Relaxed structures from a DFT study of Pt on Si's site at the 30° Shockley partial in Si (Fd-3m)

They can include metastable forms and reference structures, such as a clean host or a free molecule. Learned potentials proposed many of the starting structures, and made any amorphous part.

The defect in the dipole's cell (PtSi575, charge +2), relaxed in r2SCAN:
576
Lattice="20.5541 -18.8822 0.9265 19.5229 18.8822 -0.7957 0 0 15.3992" pbc="T T T"
Si 11.991 9.032 -0.33
Si 27.567 9.826 -0.258
Si 16.497 5.888 -0.158
Si 25.385 6.669 -0.167
Si 25.362 9.02 -0.183
Si 14.23 9.811 -0.214
Si 14.255 12.181 -0.202
Si 16.55 3.531 -0.088
Si 23.233 3.527 -0.066
Si 23.174 5.882 -0.124
Si 18.723 6.664 -0.128
Si 18.704 9.022 -0.147
Si 20.927 9.804 -0.14
Si 20.937 12.163 -0.114
Si 16.499 12.947 -0.131
Si 23.155 12.949 -0.139
Si 16.555 15.306 -0.057
Si 23.193 15.307 -0.071
Si 21.023 2.74 -0.046
Si 18.794 16.101 -0.031
Si 12.377 -0.409 0.14
Si 18.921 -0.398 0.081
Si 14.55 0.39 0.067
Si 21.129 0.384 0.064
Si 25.775 -2.747 0.248
Si 12.422 -2.776 0.266
Si 10.288 -6.033 0.438
Si 10.283 -3.724 0.435
Si 30.358 -3.406 0.398
Si 30.344 -5.814 0.479
Si 8.047 -6.724 0.555
Si 5.875 -2.768 0.665
Si 32.671 -2.661 0.654
Si 5.949 -0.388 0.841
Si 3.78 0.412 0.937
Si 39.52 -0.413 1.071
Si 37.317 0.385 1.116
Si 4.061 2.766 1.164
Si 6.329 3.534 1.239
Pt 32.762 -0.401 1.311
Si 6.378 5.899 1.317
Si 33.116 3.601 1.462
Si 33.135 5.941 1.495
Si 8.627 6.654 1.513
Si 28.705 6.716 1.625
Si 28.689 9.055 1.638
Si 10.877 9.853 1.565
Si 9.183 -0.62 1.713
Si 10.948 2.697 1.676
Si 30.913 2.867 1.719
Si 13.133 5.881 1.673
Si 26.509 5.894 1.746
Si 15.353 9.032 1.723
Si 24.253 9.799 1.749
Si 13.172 3.518 1.758
Si 26.56 3.539 1.804
Si 19.842 5.88 1.806
Si 15.364 6.668 1.751
Si 22.06 6.661 1.8
Si 22.037 9.016 1.782
Si 17.586 9.807 1.773
Si 24.253 12.149 1.77
Si 17.604 12.167 1.798
Si 19.832 12.951 1.816
Si 24.498 0.388 1.944
Si 17.68 2.743 1.859
Si 24.359 2.743 1.859
Si 19.899 3.523 1.867
Si 19.884 15.31 1.891
Si 22.108 16.107 1.873
Si 15.598 -0.399 2.039
Si 22.287 -0.401 1.977
Si 28.937 -0.37 1.973
Si 11.243 0.371 2.037
Si 17.806 0.389 2.002
Si 17.95 -16.129 2.107
Si 20.176 -15.326 2.083
Si 20.186 -3.535 2.11
Si 15.728 -2.754 2.127
Si 22.406 -2.755 2.115
Si 20.236 -12.967 2.16
Si 15.821 -12.162 2.214
Si 22.467 -12.18 2.17
Si 15.824 -9.811 2.238
Si 22.49 -9.818 2.199
Si 18.04 -9.029 2.198
Si 24.724 -9.038 2.241
Si 18.02 -6.674 2.182
Si 24.721 -6.673 2.217
Si 13.572 -5.906 2.246
Si 20.239 -5.892 2.17
Si 13.527 -3.552 2.192
Si 26.934 -3.52 2.204
Si 26.956 -5.884 2.291
Si 9.169 -2.879 2.326
Si 29.169 -2.697 2.281
Si 29.203 -9.844 2.394
Si 11.39 -9.066 2.357
Si 11.376 -6.728 2.374
Si 31.45 -6.641 2.442
Si 6.941 -5.954 2.497
Si 6.96 -3.615 2.541
Si 31 0.646 2.495
Si 33.685 -5.852 2.615
Si 33.729 -3.454 2.666
Si 7.252 0.371 2.691
Si 35.999 -2.757 2.791
Si 2.706 -0.406 2.853
Si 0.51 0.398 2.905
Si 36.148 -0.393 2.995
Si 7.476 2.71 3.148
Si 33.953 0.461 3.174
Si 34.173 2.809 3.373
Si 32.031 6.716 3.442
Si 9.746 3.438 3.532
Si 9.752 5.83 3.471
Si 11.99 9.038 3.517
Si 29.794 3.732 3.596
Si 29.788 6.037 3.569
Si 11.986 6.655 3.569
Si 14.223 9.834 3.625
Si 27.582 9.813 3.589
Si 14.24 12.213 3.634
Si 14.316 2.737 3.723
Si 27.662 2.771 3.737
Si 16.492 5.883 3.69
Si 23.184 5.881 3.723
Si 18.719 6.662 3.721
Si 25.396 6.672 3.677
Si 18.704 9.021 3.7
Si 25.369 9.024 3.664
Si 20.928 9.805 3.708
Si 20.943 12.165 3.731
Si 16.487 12.965 3.717
Si 23.165 12.951 3.707
Si 21.031 2.74 3.8
Si 16.543 3.524 3.762
Si 23.241 3.525 3.78
Si 16.539 15.327 3.793
Si 23.215 15.31 3.772
Si 18.778 16.108 3.822
Si 18.962 -0.396 3.917
Si 25.559 -0.399 3.907
Si 14.44 0.386 3.947
Si 21.17 0.386 3.897
Si 27.743 0.405 3.855
Si 21.268 -16.118 4.001
Si 23.51 -15.322 4.02
Si 19.063 -2.752 4.025
Si 12.226 -0.427 4.045
Si 16.873 -15.314 4.057
Si 16.914 -12.956 4.125
Si 23.575 -12.961 4.098
Si 19.134 -12.173 4.092
Si 19.149 -9.814 4.12
Si 21.373 -9.034 4.12
Si 21.359 -6.674 4.102
Si 16.907 -5.893 4.107
Si 23.587 -5.897 4.127
Si 16.852 -3.539 4.052
Si 23.542 -3.538 4.059
Si 12.416 -2.773 4.122
Si 25.768 -2.747 4.095
Si 25.817 -12.185 4.159
Si 25.847 -9.817 4.18
Si 14.716 -9.03 4.172
Si 14.695 -6.679 4.159
Si 28.1 -6.654 4.244
Si 12.51 -9.834 4.255
Si 28.087 -9.035 4.293
Si 10.246 -5.913 4.294
Si 30.336 -5.829 4.337
Si 10.224 -3.552 4.298
Si 30.356 -3.439 4.277
Si 8.045 -6.723 4.406
Si 5.917 -2.789 4.505
Si 32.63 -2.694 4.628
Si 6.128 -0.427 4.627
Si 3.917 0.393 4.737
Si 39.444 -0.403 4.93
Si 30.905 0.662 4.903
Si 37.23 0.403 4.987
Si 4.08 2.756 5.002
Si 32.955 -0.375 5.118
Si 6.343 3.522 5.072
Si 6.385 5.891 5.157
Si 33.122 3.651 5.313
Si 33.135 5.978 5.36
Si 8.63 6.649 5.358
Si 10.874 9.845 5.418
Si 10.92 2.683 5.54
Si 30.919 2.921 5.458
Si 13.124 5.872 5.523
Si 28.696 6.733 5.528
Si 28.686 9.068 5.515
Si 13.157 3.503 5.611
Si 26.501 5.902 5.604
Si 15.357 6.665 5.594
Si 22.063 6.66 5.645
Si 15.35 9.032 5.56
Si 22.037 9.015 5.629
Si 17.585 9.805 5.617
Si 24.253 9.796 5.597
Si 24.25 12.146 5.623
Si 17.605 12.167 5.636
Si 17.685 2.743 5.703
Si 24.349 2.745 5.716
Si 19.903 3.523 5.713
Si 26.546 3.547 5.656
Si 19.845 5.879 5.651
Si 19.835 12.951 5.659
Si 19.892 15.311 5.728
Si 22.118 16.108 5.71
Si 15.633 -0.4 5.845
Si 28.956 -0.353 5.755
Si 17.832 0.39 5.822
Si 24.464 0.389 5.831
Si 20.171 -15.324 5.937
Si 22.262 -0.401 5.851
Si 17.94 -16.118 5.967
Si 20.233 -12.963 6.011
Si 22.463 -12.176 6.023
Si 22.489 -9.814 6.049
Si 18.02 -6.669 6.036
Si 20.238 -5.891 6.022
Si 13.534 -3.555 6.041
Si 20.184 -3.534 5.962
Si 15.733 -2.754 5.968
Si 22.403 -2.756 5.966
Si 11.09 0.352 5.984
Si 15.828 -12.149 6.066
Si 15.827 -9.8 6.091
Si 18.043 -9.024 6.05
Si 24.723 -9.035 6.093
Si 24.72 -6.67 6.068
Si 13.578 -5.908 6.088
Si 26.954 -5.88 6.14
Si 26.925 -3.512 6.059
Si 29.159 -2.69 6.131
Si 29.202 -9.851 6.243
Si 11.389 -9.065 6.184
Si 11.379 -6.728 6.176
Si 31.447 -6.655 6.3
Si 9.145 -2.872 6.303
Si 6.936 -5.957 6.351
Si 6.943 -3.619 6.42
Si 33.69 -5.891 6.493
Si 33.727 -3.521 6.565
Si 2.76 -0.403 6.64
Si 7.089 0.398 6.641
Si 35.99 -2.763 6.657
Si 0.556 0.398 6.702
Si 36.152 -0.401 6.933
Si 9.14 -0.618 6.954
Si 7.445 2.726 7.017
Si 33.956 0.428 7.093
Si 34.158 2.789 7.206
Si 9.743 5.831 7.324
Si 32.025 6.734 7.305
Si 9.73 3.444 7.388
Si 29.838 3.585 7.441
Si 29.821 5.936 7.422
Si 11.982 6.648 7.42
Si 11.991 9.027 7.367
Si 27.567 9.83 7.445
Si 16.498 5.887 7.534
Si 25.384 6.671 7.532
Si 18.706 9.021 7.545
Si 25.362 9.022 7.517
Si 14.231 9.805 7.477
Si 14.259 12.172 7.487
Si 14.329 2.737 7.569
Si 27.656 2.772 7.582
Si 16.551 3.529 7.607
Si 23.229 3.527 7.633
Si 23.173 5.882 7.575
Si 18.725 6.662 7.568
Si 20.929 9.803 7.556
Si 20.938 12.162 7.579
Si 16.5 12.947 7.563
Si 23.157 12.949 7.557
Si 16.561 15.307 7.635
Si 23.194 15.307 7.624
Si 25.625 -0.395 7.747
Si 27.828 0.424 7.675
Si 21.02 2.74 7.653
Si 18.801 16.102 7.666
Si 21.282 -16.118 7.842
Si 12.377 -0.409 7.839
Si 18.922 -0.397 7.778
Si 14.552 0.389 7.766
Si 21.13 0.384 7.759
Si 16.858 -15.315 7.914
Si 23.522 -15.326 7.858
Si 23.58 -12.965 7.942
Si 19.132 -12.175 7.945
Si 16.844 -3.535 7.904
Si 23.537 -3.536 7.91
Si 19.055 -2.752 7.876
Si 25.763 -2.747 7.947
Si 16.91 -12.957 7.979
Si 25.822 -12.194 8.003
Si 19.149 -9.816 7.972
Si 25.846 -9.824 8.027
Si 14.71 -9.03 8.027
Si 21.373 -9.034 7.972
Si 14.685 -6.68 8.014
Si 21.359 -6.674 7.953
Si 16.898 -5.891 7.96
Si 23.586 -5.895 7.977
Si 12.423 -2.777 7.965
Si 12.492 -9.807 8.113
Si 28.084 -9.042 8.141
Si 28.091 -6.661 8.093
Si 10.29 -6.034 8.14
Si 10.283 -3.725 8.136
Si 30.331 -3.447 8.132
Si 30.325 -5.838 8.19
Si 8.047 -6.721 8.257
Si 5.876 -2.77 8.362
Si 32.601 -2.717 8.498
Si 5.947 -0.389 8.534
Si 3.777 0.411 8.626
Si 39.555 -0.413 8.759
Si 37.366 0.393 8.812
Si 4.059 2.764 8.862
Si 6.327 3.53 8.938
Si 32.818 -0.383 8.997
Si 6.375 5.895 9.016
Si 33.116 3.61 9.17
Si 33.133 5.948 9.205
Si 8.624 6.646 9.213
Si 28.696 6.732 9.341
Si 28.685 9.067 9.349
Si 10.875 9.835 9.265
Si 9.18 -0.621 9.411
Si 10.947 2.695 9.375
Si 30.907 2.879 9.389
Si 13.134 5.878 9.37
Si 15.367 6.658 9.445
Si 15.359 9.018 9.412
Si 24.252 9.799 9.449
Si 13.172 3.515 9.456
Si 26.546 3.547 9.508
Si 19.842 5.88 9.505
Si 26.502 5.901 9.451
Si 22.06 6.661 9.5
Si 22.036 9.017 9.481
Si 17.59 9.799 9.467
Si 17.611 12.159 9.488
Si 24.252 12.15 9.469
Si 19.837 12.947 9.512
Si 17.68 2.745 9.558
Si 24.349 2.745 9.562
Si 19.899 3.523 9.567
Si 19.894 15.306 9.584
Si 22.115 16.106 9.57
Si 15.6 -0.399 9.739
Si 22.272 -0.401 9.682
Si 28.833 -0.379 9.663
Si 11.242 0.37 9.736
Si 17.809 0.39 9.702
Si 24.475 0.39 9.653
Si 17.964 -16.12 9.808
Si 20.186 -15.323 9.782
Si 20.181 -3.536 9.811
Si 15.729 -2.754 9.828
Si 22.4 -2.756 9.815
Si 20.241 -12.964 9.86
Si 15.823 -12.159 9.92
Si 22.469 -12.181 9.87
Si 15.824 -9.809 9.941
Si 22.489 -9.819 9.899
Si 18.041 -9.029 9.899
Si 24.721 -9.042 9.942
Si 18.019 -6.673 9.883
Si 24.712 -6.679 9.918
Si 13.573 -5.904 9.948
Si 20.237 -5.893 9.87
Si 13.528 -3.55 9.893
Si 26.904 -3.529 9.911
Si 26.942 -5.893 9.992
Si 9.168 -2.879 10.025
Si 29.128 -2.709 9.989
Si 30.894 0.614 9.978
Si 29.2 -9.854 10.093
Si 11.389 -9.063 10.068
Si 11.376 -6.725 10.08
Si 31.451 -6.667 10.143
Si 6.94 -5.953 10.199
Si 6.959 -3.614 10.242
Si 33.702 -5.921 10.329
Si 33.751 -3.559 10.39
Si 7.246 0.369 10.389
Si 36.016 -2.788 10.492
Si 2.721 -0.407 10.55
Si 0.53 0.395 10.603
Si 36.294 -0.435 10.719
Si 34.131 0.367 10.83
Si 7.473 2.708 10.847
Si 34.198 2.745 11.038
Si 9.744 3.433 11.232
Si 9.75 5.824 11.171
Si 32.034 6.7 11.157
Si 11.991 9.024 11.218
Si 29.797 3.711 11.282
Si 29.79 6.02 11.269
Si 11.985 6.645 11.269
Si 14.235 9.792 11.324
Si 27.58 9.816 11.298
Si 14.264 12.152 11.33
Si 14.316 2.737 11.424
Si 27.655 2.768 11.43
Si 16.492 5.883 11.391
Si 23.181 5.882 11.426
Si 18.72 6.661 11.421
Si 25.392 6.675 11.382
Si 18.704 9.02 11.399
Si 25.366 9.026 11.368
Si 20.928 9.804 11.407
Si 20.944 12.164 11.431
Si 16.501 12.934 11.413
Si 23.165 12.95 11.408
Si 21.028 2.741 11.504
Si 16.543 3.524 11.463
Si 23.238 3.526 11.485
Si 16.565 15.291 11.485
Si 23.215 15.31 11.473
Si 18.796 16.098 11.519
Si 18.96 -0.396 11.622
Si 25.532 -0.4 11.62
Si 14.44 0.387 11.647
Si 21.168 0.386 11.607
Si 27.705 0.402 11.559
Si 21.271 -16.119 11.703
Si 23.512 -15.324 11.721
Si 19.061 -2.752 11.727
Si 12.225 -0.426 11.745
Si 16.879 -15.326 11.757
Si 16.917 -12.967 11.826
Si 23.575 -12.964 11.799
Si 19.135 -12.179 11.793
Si 19.147 -9.819 11.821
Si 21.371 -9.037 11.821
Si 21.354 -6.678 11.804
Si 16.906 -5.895 11.809
Si 23.58 -5.9 11.829
Si 16.851 -3.54 11.753
Si 23.528 -3.542 11.761
Si 12.415 -2.772 11.823
Si 25.748 -2.749 11.799
Si 25.816 -12.189 11.859
Si 25.844 -9.822 11.879
Si 14.715 -9.034 11.876
Si 14.694 -6.682 11.862
Si 28.093 -6.666 11.94
Si 12.512 -9.845 11.964
Si 28.084 -9.044 11.992
Si 10.244 -5.91 11.997
Si 30.33 -5.85 12.031
Si 10.223 -3.55 11.999
Si 30.344 -3.465 11.964
Si 8.043 -6.72 12.111
Si 5.917 -2.788 12.207
Si 32.632 -2.765 12.301
Si 6.127 -0.426 12.331
Si 3.915 0.392 12.443
Si 30.957 0.591 12.433
Si 39.5 -0.417 12.643
Si 33.005 -0.451 12.709
Si 37.304 0.38 12.699
Si 4.08 2.756 12.704
Si 6.342 3.521 12.773
Si 6.384 5.889 12.858
Si 33.144 3.561 13.006
Si 30.936 2.841 13.108
Si 33.146 5.912 13.057
Si 8.629 6.645 13.058
Si 10.873 9.835 13.116
Si 10.919 2.683 13.241
Si 13.124 5.87 13.226
Si 28.702 6.715 13.231
Si 28.689 9.054 13.217
Si 13.156 3.502 13.312
Si 26.503 5.897 13.306
Si 15.359 6.659 13.301
Si 22.061 6.662 13.347
Si 15.353 9.023 13.271
Si 22.035 9.016 13.331
Si 17.587 9.799 13.321
Si 24.25 9.797 13.3
Si 24.248 12.148 13.325
Si 17.609 12.16 13.344
Si 29.001 -0.361 13.404
Si 17.684 2.745 13.406
Si 24.353 2.743 13.419
Si 19.902 3.525 13.416
Si 26.551 3.543 13.357
Si 19.843 5.881 13.354
Si 19.838 12.947 13.362
Si 19.895 15.306 13.434
Si 22.119 16.107 13.414
Si 15.632 -0.4 13.546
Si 17.83 0.391 13.525
Si 24.469 0.388 13.55
Si 20.17 -15.328 13.641
Si 22.265 -0.402 13.562
Si 17.943 -16.135 13.67
Si 20.233 -12.968 13.713
Si 22.463 -12.179 13.724
Si 18.017 -6.677 13.737
Si 20.235 -5.895 13.723
Si 13.533 -3.555 13.741
Si 20.181 -3.537 13.665
Si 15.732 -2.755 13.669
Si 22.4 -2.757 13.671
Si 11.089 0.352 13.685
Si 15.824 -12.169 13.765
Si 15.823 -9.816 13.791
Si 22.489 -9.817 13.75
Si 18.039 -9.033 13.751
Si 24.723 -9.036 13.793
Si 24.719 -6.672 13.767
Si 13.577 -5.909 13.789
Si 26.954 -5.881 13.837
Si 26.921 -3.515 13.751
Si 29.155 -2.694 13.811
Si 29.201 -9.855 13.942
Si 11.389 -9.068 13.885
Si 11.378 -6.73 13.876
Si 31.447 -6.666 13.993
Si 9.143 -2.869 14.003
Si 6.933 -5.954 14.054
Si 6.941 -3.617 14.123
Si 33.705 -5.951 14.169
Si 33.756 -3.602 14.212
Si 36.013 -2.805 14.335
Si 7.088 0.399 14.344
Si 2.766 -0.405 14.355
Si 0.564 0.394 14.425
Si 36.173 -0.447 14.597
Si 9.14 -0.617 14.656
Si 7.446 2.727 14.718
Si 33.932 0.227 14.769
Si 34.125 2.655 14.924
Si 9.744 5.833 15.026
Si 32.033 6.71 14.988
Si 9.73 3.445 15.089
Si 29.869 3.522 15.124
Si 29.838 5.89 15.112
Si 11.982 6.651 15.122
Si 14.329 2.737 15.27
Si 27.673 2.76 15.275
Si 25.678 -0.394 15.449
Si 27.908 0.417 15.368
Si 21.282 -16.12 15.547
Si 16.821 -15.366 15.615
Si 23.522 -15.325 15.561
Si 23.582 -12.963 15.643
Si 19.118 -12.194 15.645
Si 16.843 -3.537 15.604
Si 23.545 -3.535 15.609
Si 19.054 -2.753 15.578
Si 16.894 -12.994 15.678
Si 25.825 -12.19 15.704
Si 19.143 -9.829 15.671
Si 25.851 -9.818 15.727
Si 14.709 -9.036 15.723
Si 21.368 -9.04 15.671
Si 14.684 -6.685 15.712
Si 21.36 -6.678 15.653
Si 16.896 -5.894 15.659
Si 23.588 -5.895 15.677
Si 12.495 -9.824 15.804
Si 28.092 -9.032 15.839
Si 28.103 -6.646 15.788
